Relaxed crystal structures

BaGeB2O6 (P1), relaxed in r2SCAN:
{"group": "P1", "cell": {"a": 5.077, "b": 5.207, "c": 4.565, "alpha": 96.59, "beta": 96.2, "gamma": 107.52}, "sites": [["Ba", "1a", 0, 0, 0], ["Ge", "1a", 0.6757, 0.376, 0.4994], ["B", "1a", 0.2787, 0.5497, 0.7833], ["B", "1a", 0.4464, 0.7774, 0.3455], ["O", "1a", 0.0033, 0.3475, 0.6189], ["O", "1a", 0.2351, 0.6078, 0.0957], ["O", "1a", 0.5292, 0.0622, 0.2611], ["O", "1a", 0.3507, 0.7854, 0.6331], ["O", "1a", 0.4797, 0.3968, 0.7869], ["O", "1a", 0.7052, 0.6886, 0.3684]]}

BaSc2O4 (Cmcm), relaxed in PBE:
{"group": "Cmcm", "cell": {"a": 3.271, "b": 10.717, "c": 10.96}, "sites": [["Ba", "4c", 0, 0.3906, 0.25], ["Sc", "8f", 0, 0.1374, 0.0692], ["O", "4c", 0, 0.0798, 0.25], ["O", "4b", 0, 0.5, 0], ["O", "8f", 0, 0.2408, 0.5981]]}

BaCaAl2O5 (P4/mmm), relaxed in PBE:
{"group": "P4/mmm", "cell": {"a": 3.804, "c": 7.508}, "sites": [["Ba", "1a", 0, 0, 0], ["Ca", "1b", 0, 0, 0.5], ["Al", "2h", 0.5, 0.5, 0.2459], ["O", "1c", 0.5, 0.5, 0], ["O", "4i", 0, 0.5, 0.2921]]}

BaCaZr2O6 (Pmc21), relaxed in r2SCAN:
{"group": "Pmc2_1", "cell": {"a": 8.24, "b": 5.784, "c": 5.856}, "sites": [["Ca", "2a", 0, 0.7484, 0.05], ["Ba", "2b", 0.5, 0.7572, 0.9855], ["Zr", "4c", 0.2399, 0.2478, 0.0065], ["O", "2a", 0, 0.8456, 0.4672], ["O", "2b", 0.5, 0.7033, 0.5054], ["O", "4c", 0.1959, 0.4631, 0.2897], ["O", "4c", 0.271, 0.0372, 0.7153]]}

Ba3Ca2Ti2O9 (R-3m), relaxed in r2SCAN:
{"group": "R-3m", "cell": {"a": 5.834, "c": 23.774}, "sites": [["Ba", "3a", 0, 0, 0], ["Ba", "6c", 0, 0, 0.4178], ["Ti", "6c", 0, 0, 0.7199], ["Ca", "6c", 0, 0, 0.1559], ["O", "9e", 0.5, 0, 0], ["O", "18h", 0.8205, 0.1795, 0.0997]]}
